Relaxed structures from a DFT study of the reaction O-H* + MoCl5 → O-MoCl4* + HCl (first ligand exchange) on α-cristobalite SiO2(101) with 4.9 single silanols per nm²

They can include metastable forms and reference structures, such as a clean host or a free molecule. Learned potentials proposed many of the starting structures, and made any amorphous part.

A slab (Cl5H16MoO64Si32, net moment 1 μB), relaxed in r2SCAN+rVV10 with the first 40 atoms held:
118
Lattice="12.8567 0 0 -2.0524 12.6918 0 0 0 25" pbc="T T F"
H 7.08 2.814 6
H 3.353 5.987 6
H -0.375 9.16 6
H 8.755 12.333 6
H 1.73 0.184 6.474
H 10.859 3.357 6.474
H 7.132 6.53 6.474
H 3.405 9.703 6.474
O 5.86 1.102 7.332
O 2.133 4.275 7.332
O 11.262 7.448 7.332
O 7.535 10.621 7.332
Si 6.589 2.542 7.355
Si 2.862 5.715 7.355
Si -0.866 8.888 7.355
Si 8.264 12.061 7.355
Si 2.254 0.295 7.843
O 9.267 0.518 7.774
Si 11.383 3.467 7.843
O 5.539 3.691 7.774
Si 7.656 6.64 7.843
O 1.812 6.864 7.774
Si 3.929 9.813 7.843
O 10.941 10.037 7.774
O 0 2.816 7.898
O 9.129 5.989 7.898
O 5.402 9.162 7.898
O 1.675 12.335 7.898
Si 5.232 0.017 8.345
O 2.383 1.84 8.29
Si 1.505 3.19 8.345
O 11.512 5.013 8.29
Si 10.634 6.363 8.345
O 7.785 8.186 8.29
Si 6.907 9.536 8.345
O 4.058 11.358 8.29
O 7.806 2.577 8.414
O 4.078 5.75 8.414
O 0.351 8.923 8.414
O 9.481 12.096 8.414
Si 9.108 1.721 8.85
O 10.408 2.677 8.864
Si 5.378 4.895 8.859
O 6.683 5.846 8.863
Si 1.647 8.066 8.854
O 2.955 9.017 8.865
Si 10.775 11.236 8.85
O -0.775 12.188 8.864
O 5.247 0.619 9.847
O 1.527 3.823 9.826
O 10.666 6.999 9.823
O 6.957 10.172 9.824
O 10.531 10.655 10.334
O 8.93 1.15 10.351
O 5.192 4.363 10.376
O 1.427 7.514 10.356
O 0.113 2.116 11.239
O 9.234 5.3 11.223
O 5.511 8.446 11.176
Si 4.583 0.351 11.295
Si 0.872 3.548 11.27
Si 10.001 6.728 11.262
Si 6.292 9.864 11.251
O 1.713 11.647 11.251
O -0.163 4.738 11.617
O 8.965 7.916 11.602
O 5.24 11.047 11.591
O 3.612 1.582 11.666
Si 9.417 1.345 11.884
Si 5.664 4.54 11.919
Si 1.913 7.687 11.89
Si 11.042 10.819 11.861
O -0.351 10.164 12.006
O 10.885 0.738 12.133
O 7.143 3.942 12.139
O 3.398 7.082 12.058
O 9.502 2.899 12.301
Si 4.928 7.478 12.346
O 2.026 9.238 12.338
O -1.665 12.377 12.262
O 5.758 0.299 12.418
Si 12.442 1.08 12.379
O 2.04 3.578 12.385
Si 8.694 4.294 12.382
O 5.758 6.096 12.368
O 11.162 6.748 12.388
O 7.422 9.884 12.402
Si 1.158 10.605 12.372
Si 5.071 12.198 12.705
O 8.354 0.527 12.795
Si 3.356 2.729 12.785
Si -0.385 5.873 12.754
O 0.895 6.858 12.835
Si 8.749 9.026 12.766
O 10.006 10.04 12.828
O 4.63 3.723 12.853
O 5.054 8.314 13.748
O -0.182 1.762 13.839
O 8.923 5.01 13.829
O 1.259 11.361 13.796
H 4.935 10.381 14.029
O 4.975 11.353 14.145
H 0.716 1.696 14.195
O 2.97 2.071 14.217
H 9.819 4.947 14.189
O -0.747 5.167 14.176
O 8.45 8.292 14.18
H 8.726 7.373 14.272
H 5.84 8.182 14.295
H -0.348 4.311 14.366
H 1.731 10.972 14.546
H 3.535 1.374 14.572
Cl 5.756 0.916 15.629
Cl 8.895 0.337 15.929
Cl 3.103 10.386 16.236
Cl 6.3 9.931 16.394
Mo 4.962 11.807 16.369
Cl 4.786 12.177 18.537

A slab (Cl5H16MoO64Si32, net moment 1 μB), relaxed in r2SCAN+rVV10 with the first 40 atoms held:
118
Lattice="12.8567 0 0 -2.0524 12.6918 0 0 0 25" pbc="T T F"
H 7.08 2.814 6
H 3.353 5.987 6
H -0.375 9.16 6
H 8.755 12.333 6
H 1.73 0.184 6.474
H 10.859 3.357 6.474
H 7.132 6.53 6.474
H 3.405 9.703 6.474
O 5.86 1.102 7.332
O 2.133 4.275 7.332
O 11.262 7.448 7.332
O 7.535 10.621 7.332
Si 6.589 2.542 7.355
Si 2.862 5.715 7.355
Si -0.866 8.888 7.355
Si 8.264 12.061 7.355
Si 2.254 0.295 7.843
O 9.267 0.518 7.774
Si 11.383 3.467 7.843
O 5.539 3.691 7.774
Si 7.656 6.64 7.843
O 1.812 6.864 7.774
Si 3.929 9.813 7.843
O 10.941 10.037 7.774
O 0 2.816 7.898
O 9.129 5.989 7.898
O 5.402 9.162 7.898
O 1.675 12.335 7.898
Si 5.232 0.017 8.345
O 2.383 1.84 8.29
Si 1.505 3.19 8.345
O 11.512 5.013 8.29
Si 10.634 6.363 8.345
O 7.785 8.186 8.29
Si 6.907 9.536 8.345
O 4.058 11.358 8.29
O 7.806 2.577 8.414
O 4.078 5.75 8.414
O 0.351 8.923 8.414
O 9.481 12.096 8.414
Si 9.108 1.72 8.849
Si 10.778 11.238 8.846
O 10.407 2.677 8.864
Si 5.376 4.894 8.859
O 6.682 5.844 8.864
Si 1.646 8.066 8.851
O 2.956 9.014 8.866
O -0.773 12.19 8.863
O 5.268 0.616 9.849
O 1.543 3.833 9.82
O 10.631 6.983 9.838
O 6.981 10.166 9.823
O 8.933 1.129 10.343
O 1.404 7.512 10.348
O 10.554 10.661 10.333
O 5.166 4.363 10.373
O 0.112 2.129 11.206
O 5.567 8.428 11.194
O 1.766 11.615 11.241
Si 4.618 0.326 11.297
Si 0.888 3.549 11.262
O 9.256 5.318 11.333
Si 10.029 6.74 11.316
Si 6.334 9.853 11.255
O -0.138 4.737 11.624
O 5.255 11.022 11.573
O 3.629 1.539 11.677
O 9.022 7.941 11.701
Si 11.088 10.854 11.847
Si 9.435 1.328 11.871
Si 5.665 4.507 11.911
Si 1.936 7.661 11.867
O 3.421 7.039 11.959
O -0.315 10.174 12
O 10.909 0.72 12.107
O 7.139 3.886 12.068
O -1.601 12.416 12.227
Si 12.46 1.092 12.349
O 9.508 2.878 12.281
Si 4.937 7.442 12.314
O 2.059 9.207 12.334
O 5.789 0.27 12.429
O 2.058 3.547 12.376
Si 8.671 4.258 12.417
O 5.752 6.056 12.394
O 11.229 6.76 12.397
O 7.457 9.914 12.406
Si 1.203 10.58 12.362
Si 5.105 12.167 12.693
O 8.388 0.492 12.793
Si 3.367 2.693 12.783
Si -0.34 5.862 12.774
O 0.953 6.835 12.846
Si 8.802 9.093 12.817
O 10.044 10.129 12.835
O 4.641 3.685 12.856
O 5.034 8.336 13.687
O -0.181 1.781 13.81
O 1.325 11.338 13.789
O 8.74 4.846 13.917
H 5.021 10.308 13.969
O 5.036 11.279 14.118
H 0.718 1.733 14.166
O 2.977 2.031 14.215
O -0.655 5.156 14.2
H -0.425 4.226 14.299
H 9.578 5.168 14.264
O 8.617 8.39 14.255
H 3.471 1.256 14.507
H 5.122 7.913 14.546
H 1.776 10.917 14.534
H 8.185 8.886 14.958
Cl 5.826 0.782 15.688
Cl 9.084 0.071 15.875
Cl 3.175 10.316 16.235
Mo 5.082 11.687 16.308
Cl 6.271 9.665 16.375
Cl 5.046 12.096 18.488

A slab (Cl5H16MoO64Si32, net moment 1 μB), relaxed in r2SCAN+rVV10 with the first 40 atoms held:
118
Lattice="12.8567 0 0 -2.0524 12.6918 0 0 0 25" pbc="T T F"
H 7.08 2.814 6
H 3.353 5.987 6
H -0.375 9.16 6
H 8.755 12.333 6
H 1.73 0.184 6.474
H 10.859 3.357 6.474
H 7.132 6.53 6.474
H 3.405 9.703 6.474
O 5.86 1.102 7.332
O 2.133 4.275 7.332
O 11.262 7.448 7.332
O 7.535 10.621 7.332
Si 6.589 2.542 7.355
Si 2.862 5.715 7.355
Si -0.866 8.888 7.355
Si 8.264 12.061 7.355
Si 2.254 0.295 7.843
O 9.267 0.518 7.774
Si 11.383 3.467 7.843
O 5.539 3.691 7.774
Si 7.656 6.64 7.843
O 1.812 6.864 7.774
Si 3.929 9.813 7.843
O 10.941 10.037 7.774
O 0 2.816 7.898
O 9.129 5.989 7.898
O 5.402 9.162 7.898
O 1.675 12.335 7.898
Si 5.232 0.017 8.345
O 2.383 1.84 8.29
Si 1.505 3.19 8.345
O 11.512 5.013 8.29
Si 10.634 6.363 8.345
O 7.785 8.186 8.29
Si 6.907 9.536 8.345
O 4.058 11.358 8.29
O 7.806 2.577 8.414
O 4.078 5.75 8.414
O 0.351 8.923 8.414
O 9.481 12.096 8.414
Si 1.649 8.06 8.846
Si 9.106 1.72 8.853
O 10.408 2.674 8.863
Si 5.378 4.891 8.852
O 6.678 5.85 8.862
O 2.948 9.023 8.866
Si 10.784 11.238 8.855
O -0.772 12.195 8.864
O 5.213 0.672 9.819
O 1.534 3.858 9.809
O 10.656 7.018 9.818
O 6.897 10.181 9.827
O 5.206 4.296 10.344
O 1.448 7.433 10.319
O 8.918 1.151 10.355
O 10.638 10.661 10.361
O 0.084 2.202 11.212
Si 0.856 3.624 11.248
Si 4.591 0.489 11.289
O 9.182 5.403 11.255
Si 9.989 6.807 11.268
O 5.457 8.575 11.317
Si 6.257 9.979 11.294
O 1.789 11.739 11.351
O -0.182 4.817 11.574
O 8.999 8.036 11.601
O 5.255 11.206 11.636
O 3.562 1.673 11.65
Si 1.951 7.638 11.842
Si 9.423 1.4 11.877
Si 5.691 4.546 11.871
Si 11.088 10.912 11.9
O 10.887 0.777 12.117
O 7.155 3.924 12.14
O 3.422 7.035 12.073
O 2.069 9.224 12.138
O 9.552 2.97 12.215
O 5.829 6.12 12.186
O -0.293 10.312 12.206
O -1.644 12.485 12.221
O 5.797 0.554 12.358
Si 12.431 1.167 12.356
O 2.015 3.669 12.372
Si 8.696 4.331 12.377
O 11.157 6.818 12.389
Si 4.949 7.459 12.386
O 7.445 10.013 12.388
Si 1.272 10.591 12.355
Si -0.394 5.928 12.737
Si 5.046 12.361 12.746
Si 3.337 2.829 12.776
O 4.628 3.799 12.837
O 0.903 6.892 12.818
Si 8.759 9.148 12.758
O 10.031 10.148 12.848
O 8.378 0.645 12.861
O -0.206 1.863 13.811
O 8.926 4.977 13.853
O 5.059 8.021 13.896
O 1.69 11.113 13.891
H 2.659 11.246 13.981
O -0.757 5.204 14.148
O 4.677 11.594 14.137
H 0.681 1.785 14.191
O 2.943 2.203 14.215
H 9.834 4.947 14.184
H 5.931 8.247 14.238
O 8.413 8.44 14.176
H -0.346 4.353 14.335
H 8.822 7.594 14.381
H 3.529 1.639 14.737
H 4.605 12.088 14.961
Cl -0.225 8.99 15.273
Cl -0.695 12.132 15.373
Mo 1.019 10.762 16.03
Cl 2.923 9.523 16.056
Cl 4.366 0.059 16.328
Cl 0.539 10.519 18.188

A slab (Cl5H16MoO64Si32, net moment 1 μB), relaxed in r2SCAN+rVV10 with the first 40 atoms held:
118
Lattice="12.8567 0 0 -2.0524 12.6918 0 0 0 25" pbc="T T F"
H 7.08 2.814 6
H 3.353 5.987 6
H -0.375 9.16 6
H 8.755 12.333 6
H 1.73 0.184 6.474
H 10.859 3.357 6.474
H 7.132 6.53 6.474
H 3.405 9.703 6.474
O 5.86 1.102 7.332
O 2.133 4.275 7.332
O 11.262 7.448 7.332
O 7.535 10.621 7.332
Si 6.589 2.542 7.355
Si 2.862 5.715 7.355
Si -0.866 8.888 7.355
Si 8.264 12.061 7.355
Si 2.254 0.294 7.843
O 9.266 0.518 7.774
Si 11.383 3.467 7.843
O 5.539 3.691 7.774
Si 7.656 6.64 7.843
O 1.812 6.864 7.774
Si 3.929 9.813 7.843
O 10.942 10.037 7.774
O 0 2.816 7.898
O 9.129 5.989 7.898
O 5.402 9.162 7.898
O 1.675 12.335 7.898
Si 5.232 0.017 8.345
O 2.383 1.84 8.29
Si 1.505 3.19 8.345
O 11.512 5.013 8.29
Si 10.634 6.363 8.345
O 7.785 8.186 8.29
Si 6.907 9.536 8.345
O 4.058 11.358 8.29
O 7.806 2.577 8.414
O 4.078 5.75 8.414
O 0.351 8.923 8.414
O 9.48 12.096 8.414
Si 9.108 1.721 8.85
O 10.408 2.676 8.864
Si 5.378 4.895 8.86
O 6.682 5.846 8.863
Si 1.647 8.067 8.854
O 2.955 9.017 8.865
Si 10.775 11.236 8.851
O -0.775 12.188 8.865
O 5.247 0.619 9.847
O 1.526 3.822 9.827
O 10.665 7.001 9.823
O 6.958 10.174 9.823
O 10.529 10.654 10.334
O 8.931 1.149 10.351
O 5.192 4.363 10.377
O 1.429 7.515 10.356
O 0.109 2.119 11.242
O 9.234 5.301 11.224
O 5.511 8.448 11.174
Si 6.291 9.866 11.25
Si 4.582 0.353 11.295
Si 0.871 3.549 11.272
Si 10 6.73 11.261
O 1.709 11.651 11.251
O -0.161 4.742 11.619
O 8.964 7.918 11.601
O 5.239 11.05 11.588
O 3.614 1.586 11.663
Si 9.416 1.346 11.884
Si 5.664 4.542 11.92
Si 1.914 7.69 11.891
Si 11.04 10.819 11.861
O -0.352 10.165 12.006
O 10.884 0.738 12.135
O 7.143 3.944 12.14
O 3.399 7.086 12.062
O 9.501 2.9 12.299
Si 4.93 7.481 12.346
O 2.026 9.242 12.337
O -1.666 12.378 12.259
O 5.755 0.299 12.419
Si 12.441 1.08 12.381
O 2.039 3.578 12.387
Si 8.695 4.295 12.382
O 5.759 6.098 12.367
O 11.161 6.751 12.386
O 7.421 9.887 12.401
Si 1.157 10.608 12.371
Si 5.069 12.198 12.704
O 8.352 0.528 12.795
Si 3.357 2.73 12.785
Si -0.385 5.878 12.754
O 0.895 6.863 12.836
Si 8.747 9.028 12.766
O 10.005 10.042 12.829
O 4.629 3.727 12.854
O 5.06 8.317 13.748
O -0.182 1.756 13.843
O 8.925 5.011 13.829
O 1.258 11.364 13.796
H 4.937 10.379 14.027
O 4.973 11.351 14.142
H 0.716 1.692 14.196
O 2.975 2.069 14.216
H 9.822 4.95 14.187
O -0.75 5.176 14.177
O 8.445 8.293 14.179
H 8.724 7.375 14.274
H 5.849 8.19 14.289
H -0.338 4.33 14.381
H 1.727 10.972 14.545
H 3.54 1.37 14.567
Cl 5.754 0.914 15.648
Cl 8.885 0.345 15.922
Cl 3.112 10.373 16.232
Cl 6.327 9.939 16.39
Mo 4.965 11.798 16.368
Cl 4.79 12.144 18.541

A slab (Cl4H15MoO64Si32, net moment 1 μB), relaxed in r2SCAN+rVV10 with the first 40 atoms held:
116
Lattice="12.8567 0 0 -2.0524 12.6918 0 0 0 25" pbc="T T F"
H 7.08 2.814 6
H 3.353 5.987 6
H -0.375 9.16 6
H 8.755 12.333 6
H 1.73 0.184 6.474
H 10.859 3.357 6.474
H 7.132 6.53 6.474
H 3.405 9.703 6.474
O 5.86 1.102 7.332
O 2.133 4.275 7.332
O 11.262 7.448 7.332
O 7.535 10.621 7.332
Si 6.589 2.542 7.355
Si 2.862 5.715 7.355
Si -0.866 8.888 7.355
Si 8.264 12.061 7.355
Si 2.254 0.295 7.843
O 9.267 0.518 7.774
Si 11.383 3.467 7.843
O 5.539 3.691 7.774
Si 7.656 6.64 7.843
O 1.812 6.864 7.774
Si 3.929 9.813 7.843
O 10.941 10.037 7.774
O 0 2.816 7.898
O 9.129 5.989 7.898
O 5.402 9.162 7.898
O 1.675 12.335 7.898
Si 5.232 0.017 8.345
O 2.383 1.84 8.29
Si 1.505 3.19 8.345
O 11.512 5.013 8.29
Si 10.634 6.363 8.345
O 7.785 8.186 8.29
Si 6.907 9.536 8.345
O 4.058 11.358 8.29
O 7.806 2.577 8.414
O 4.078 5.75 8.414
O 0.351 8.923 8.414
O 9.481 12.096 8.414
Si 1.648 8.063 8.848
Si 10.776 11.24 8.843
Si 9.108 1.718 8.854
O 10.408 2.676 8.862
Si 5.377 4.892 8.856
O 6.68 5.847 8.863
O 2.949 9.023 8.867
O -0.769 12.185 8.866
O 5.257 0.64 9.84
O 1.533 3.836 9.819
O 10.642 7.003 9.827
O 6.957 10.162 9.826
O 8.942 1.129 10.349
O 1.435 7.488 10.342
O 10.541 10.667 10.331
O 5.18 4.332 10.359
O 0.148 2.117 11.231
Si 4.651 0.397 11.311
Si 0.892 3.555 11.268
O 9.267 5.322 11.289
Si 10.022 6.752 11.296
O 5.509 8.495 11.255
Si 6.316 9.9 11.277
O 1.816 11.657 11.278
O -0.148 4.731 11.632
O 5.296 11.11 11.6
O 3.621 1.572 11.697
O 9 7.942 11.67
Si 11.071 10.843 11.843
Si 9.45 1.331 11.877
Si 5.703 4.514 11.885
Si 1.965 7.619 11.864
O -0.309 10.17 11.947
O 3.447 7.023 12.016
O 10.928 0.715 12.099
O 7.173 3.878 12.053
Si 1.212 10.537 12.246
O 9.559 2.893 12.253
O 5.817 6.069 12.306
O 2.077 9.193 12.285
O -1.593 12.392 12.255
O 5.816 0.371 12.428
Si 12.474 1.082 12.367
O 2.071 3.587 12.371
Si 8.706 4.26 12.385
O 11.224 6.781 12.377
Si 4.972 7.44 12.369
O 7.467 9.91 12.404
O 8.41 0.542 12.832
Si 3.385 2.75 12.795
O 4.676 3.717 12.849
Si -0.356 5.874 12.766
O 0.952 6.83 12.835
Si 8.8 9.082 12.814
O 10.071 10.082 12.837
Si 5.108 12.214 12.765
O -0.17 1.756 13.833
O 1.308 11.216 13.779
O 8.801 4.877 13.877
O 5.166 8.061 13.854
H 4.994 8.998 14.014
O 4.926 11.36 14.134
H 0.726 1.722 14.197
O 2.985 2.134 14.24
H 9.673 5.08 14.233
O -0.712 5.191 14.194
O 8.672 8.471 14.299
H -0.375 4.307 14.369
H 7.866 7.996 14.519
H 3.632 1.661 14.783
H 4.515 11.788 14.897
Cl -0.369 9.3 15.355
Mo 1.133 11.013 15.547
Cl 4.739 0.078 16.01
Cl 2.54 9.643 16.641
Cl -0.415 12.25 16.608

A slab (Cl4H15MoO64Si32, net moment 1 μB), relaxed in r2SCAN+rVV10 with the first 40 atoms held:
116
Lattice="12.8567 0 0 -2.0524 12.6918 0 0 0 25" pbc="T T F"
H 7.08 2.814 6
H 3.353 5.987 6
H -0.375 9.16 6
H 8.755 12.333 6
H 1.73 0.184 6.474
H 10.859 3.357 6.474
H 7.132 6.53 6.474
H 3.405 9.703 6.474
O 5.86 1.102 7.332
O 2.133 4.275 7.332
O 11.262 7.448 7.332
O 7.535 10.621 7.332
Si 6.589 2.542 7.355
Si 2.862 5.715 7.355
Si -0.866 8.888 7.355
Si 8.264 12.061 7.355
Si 2.254 0.295 7.843
O 9.267 0.518 7.774
Si 11.383 3.467 7.843
O 5.539 3.691 7.774
Si 7.656 6.64 7.843
O 1.812 6.864 7.774
Si 3.929 9.813 7.843
O 10.941 10.037 7.774
O 0 2.816 7.898
O 9.129 5.989 7.898
O 5.402 9.162 7.898
O 1.675 12.335 7.898
Si 5.232 0.017 8.345
O 2.383 1.84 8.29
Si 1.505 3.19 8.345
O 11.512 5.013 8.29
Si 10.634 6.363 8.345
O 7.785 8.186 8.29
Si 6.907 9.536 8.345
O 4.058 11.358 8.29
O 7.806 2.577 8.414
O 4.078 5.75 8.414
O 0.351 8.923 8.414
O 9.481 12.096 8.414
Si 1.646 8.062 8.848
Si 10.776 11.239 8.845
Si 9.109 1.721 8.853
O 10.409 2.677 8.861
Si 5.378 4.892 8.856
O 6.679 5.848 8.862
O 2.949 9.021 8.868
O -0.77 12.185 8.867
O 5.247 0.636 9.841
O 1.531 3.837 9.818
O 10.673 7.019 9.815
O 6.931 10.148 9.838
O 1.416 7.475 10.334
O 10.54 10.671 10.337
O 8.947 1.153 10.355
O 5.197 4.316 10.355
O 0.164 2.107 11.236
O 9.239 5.327 11.202
Si 4.642 0.407 11.316
Si 0.891 3.554 11.266
Si 10.014 6.747 11.257
O 5.486 8.522 11.32
Si 6.3 9.921 11.306
O 1.806 11.666 11.303
O -0.167 4.72 11.623
O 8.988 7.937 11.613
O 5.32 11.156 11.641
O 3.609 1.587 11.688
Si 9.452 1.371 11.881
Si 5.701 4.527 11.884
Si 1.941 7.608 11.857
Si 11.056 10.837 11.856
O 3.414 6.989 12
O -0.32 10.177 11.968
O 10.923 0.747 12.114
O 7.177 3.914 12.098
O 9.575 2.937 12.255
O 5.808 6.089 12.268
O 2.058 9.181 12.263
Si 1.207 10.532 12.26
O -1.62 12.383 12.283
O 5.807 0.405 12.429
Si 12.474 1.089 12.38
O 2.068 3.609 12.368
Si 8.719 4.302 12.351
O 11.182 6.754 12.375
Si 4.92 7.436 12.387
O 7.468 9.909 12.423
O 8.4 0.616 12.839
Si 3.379 2.764 12.789
O 4.673 3.729 12.846
Si -0.383 5.862 12.755
O 0.915 6.827 12.827
Si 8.786 9.042 12.785
O 10.05 10.056 12.835
Si 5.107 12.271 12.795
O -0.159 1.774 13.84
O 8.918 5.016 13.804
O 1.322 11.182 13.802
O 4.903 8.027 13.888
H 0.74 1.741 14.197
O 2.971 2.15 14.233
H 9.812 4.979 14.171
O -0.756 5.171 14.179
O 8.559 8.33 14.217
H 5.602 8.606 14.203
O 4.948 11.489 14.197
H 8.639 7.371 14.264
H -0.361 4.317 14.38
H 3.606 1.66 14.776
H 4.467 11.911 14.92
Cl -0.402 9.286 15.334
Mo 1.085 11.013 15.569
Cl 4.662 0.105 16.032
Cl -0.515 12.263 16.533
Cl 2.415 9.7 16.804

A slab (Cl4H15MoO64Si32, net moment 1 μB), relaxed in r2SCAN+rVV10 with the first 40 atoms held:
116
Lattice="12.8567 0 0 -2.0524 12.6918 0 0 0 25" pbc="T T F"
H 7.08 2.814 6
H 3.353 5.987 6
H -0.375 9.16 6
H 8.755 12.333 6
H 1.73 0.184 6.474
H 10.859 3.357 6.474
H 7.132 6.53 6.474
H 3.405 9.703 6.474
O 5.86 1.102 7.332
O 2.133 4.275 7.332
O 11.262 7.448 7.332
O 7.535 10.621 7.332
Si 6.589 2.542 7.355
Si 2.862 5.715 7.355
Si -0.866 8.888 7.355
Si 8.264 12.061 7.355
Si 2.254 0.295 7.843
O 9.267 0.518 7.774
Si 11.383 3.467 7.843
O 5.539 3.691 7.774
Si 7.656 6.64 7.843
O 1.812 6.864 7.774
Si 3.929 9.813 7.843
O 10.941 10.037 7.774
O 0 2.816 7.898
O 9.129 5.989 7.898
O 5.402 9.162 7.898
O 1.675 12.335 7.898
Si 5.232 0.017 8.345
O 2.383 1.84 8.29
Si 1.505 3.19 8.345
O 11.512 5.013 8.29
Si 10.634 6.363 8.345
O 7.785 8.186 8.29
Si 6.907 9.536 8.345
O 4.058 11.358 8.29
O 7.806 2.577 8.414
O 4.078 5.75 8.414
O 0.351 8.923 8.414
O 9.481 12.096 8.414
Si 9.109 1.722 8.845
Si 10.778 11.238 8.849
O 10.408 2.678 8.863
Si 5.376 4.89 8.852
O 6.678 5.846 8.864
Si 1.65 8.065 8.855
O 2.953 9.022 8.864
O -0.773 12.19 8.864
O 5.265 0.643 9.834
O 1.545 3.843 9.817
O 10.636 7.006 9.826
O 6.919 10.159 9.834
O 8.945 1.136 10.343
O 5.174 4.287 10.337
O 10.554 10.667 10.339
O 1.461 7.505 10.359
O 0.136 2.153 11.224
Si 4.602 0.391 11.278
Si 0.893 3.584 11.265
O 9.198 5.375 11.284
Si 9.997 6.783 11.292
O 5.506 8.499 11.313
Si 6.306 9.901 11.299
O 1.787 11.661 11.264
O 3.589 1.589 11.633
O -0.139 4.772 11.611
O 5.277 11.12 11.636
O 9.002 8 11.655
Si 9.477 1.388 11.853
Si 5.689 4.482 11.862
Si 1.949 7.675 11.895
Si 11.097 10.859 11.852
O -0.296 10.195 11.988
O 10.931 0.749 12.106
O 7.159 3.847 12.052
O 3.422 7.052 12.103
O 9.579 2.949 12.211
O 5.811 6.047 12.222
O -1.593 12.423 12.228
O 2.07 9.234 12.324
O 5.787 0.415 12.397
Si 12.484 1.108 12.359
O 2.061 3.606 12.385
Si 8.679 4.288 12.373
O 11.187 6.777 12.384
Si 4.969 7.41 12.396
O 7.471 9.968 12.405
Si 1.218 10.606 12.359
Si 5.107 12.326 12.672
O 8.411 0.615 12.81
Si 3.365 2.732 12.765
O 4.655 3.703 12.835
Si -0.371 5.896 12.76
O 0.911 6.882 12.845
Si 8.802 9.127 12.812
O 10.075 10.12 12.852
O -0.159 1.784 13.824
O 1.362 11.357 13.794
O 8.766 4.879 13.873
O 5.272 7.972 13.885
H 0.74 1.745 14.18
O 2.999 2.032 14.187
H 9.631 5.105 14.234
O -0.709 5.185 14.179
O 4.938 11.62 14.182
H -0.398 4.285 14.321
O 8.635 8.494 14.285
H 3.415 1.189 14.398
H 4.571 8.329 14.447
H 7.788 8.087 14.493
H 1.614 10.818 14.557
Cl 3.202 9.593 15.76
Mo 4.692 11.451 15.934
Cl 8.087 0.501 16.545
Cl 2.934 12.566 16.821
Cl 6.07 10.051 17.034

A slab (Cl4H15MoO64Si32, net moment 1 μB), relaxed in r2SCAN+rVV10 with the first 40 atoms held:
116
Lattice="12.8567 0 0 -2.0524 12.6918 0 0 0 25" pbc="T T F"
H 7.08 2.814 6
H 3.353 5.987 6
H -0.375 9.16 6
H 8.755 12.333 6
H 1.73 0.184 6.474
H 10.859 3.357 6.474
H 7.132 6.53 6.474
H 3.405 9.703 6.474
O 5.86 1.102 7.332
O 2.133 4.275 7.332
O 11.262 7.448 7.332
O 7.535 10.621 7.332
Si 6.589 2.542 7.355
Si 2.862 5.715 7.355
Si -0.866 8.888 7.355
Si 8.264 12.061 7.355
Si 2.254 0.294 7.843
O 9.266 0.518 7.774
Si 11.383 3.467 7.843
O 5.539 3.691 7.774
Si 7.656 6.64 7.843
O 1.812 6.864 7.774
Si 3.929 9.813 7.843
O 10.942 10.037 7.774
O 0 2.816 7.898
O 9.129 5.989 7.898
O 5.402 9.162 7.898
O 1.675 12.335 7.898
Si 5.232 0.017 8.345
O 2.383 1.84 8.29
Si 1.505 3.19 8.345
O 11.512 5.013 8.29
Si 10.634 6.363 8.345
O 7.785 8.186 8.29
Si 6.907 9.536 8.345
O 4.058 11.358 8.29
O 7.806 2.577 8.414
O 4.078 5.75 8.414
O 0.351 8.923 8.414
O 9.48 12.096 8.414
Si 1.648 8.063 8.848
Si 10.776 11.24 8.843
Si 9.107 1.718 8.855
O 10.408 2.675 8.863
Si 5.377 4.893 8.857
O 6.68 5.847 8.864
O 2.949 9.023 8.867
O -0.77 12.186 8.867
O 5.256 0.641 9.839
O 1.531 3.834 9.821
O 10.645 7.006 9.824
O 6.956 10.16 9.828
O 1.433 7.488 10.343
O 10.541 10.665 10.331
O 8.941 1.132 10.351
O 5.182 4.332 10.359
O 0.145 2.12 11.238
Si 4.648 0.399 11.31
Si 0.891 3.557 11.271
O 9.268 5.32 11.279
Si 10.02 6.752 11.291
O 5.505 8.497 11.259
Si 6.316 9.9 11.28
O 1.813 11.659 11.277
O -0.147 4.735 11.636
O 5.3 11.112 11.604
O 3.618 1.574 11.695
O 8.995 7.94 11.66
Si 11.07 10.842 11.843
Si 9.449 1.334 11.879
Si 5.703 4.516 11.886
Si 1.964 7.622 11.863
O 3.444 7.022 12.015
O -0.31 10.171 11.95
O 10.925 0.716 12.101
O 7.173 3.884 12.059
Si 1.212 10.539 12.248
O 9.559 2.896 12.257
O 5.815 6.072 12.305
O 2.078 9.196 12.283
O -1.596 12.392 12.253
O 5.814 0.373 12.426
Si 12.471 1.081 12.371
O 2.071 3.589 12.373
Si 8.708 4.265 12.383
O 11.22 6.782 12.375
Si 4.967 7.442 12.371
O 7.467 9.904 12.408
O 8.407 0.547 12.834
Si 3.384 2.751 12.795
O 4.676 3.717 12.849
Si -0.359 5.88 12.767
O 0.949 6.836 12.836
Si 8.801 9.074 12.811
O 10.068 10.079 12.835
Si 5.105 12.217 12.767
O -0.173 1.746 13.84
O 1.313 11.218 13.78
O 8.812 4.896 13.869
O 5.158 8.056 13.858
H 5 8.994 14.022
O 4.918 11.368 14.138
H 0.722 1.71 14.205
O 2.987 2.134 14.24
H 9.69 5.072 14.227
O -0.725 5.204 14.196
O 8.689 8.449 14.291
H -0.346 4.345 14.404
H 7.935 7.886 14.488
H 3.635 1.663 14.783
H 4.503 11.799 14.897
Cl -0.392 9.325 15.351
Mo 1.121 11.027 15.548
Cl 4.736 0.086 16.011
Cl -0.427 12.281 16.591
Cl 2.505 9.655 16.667
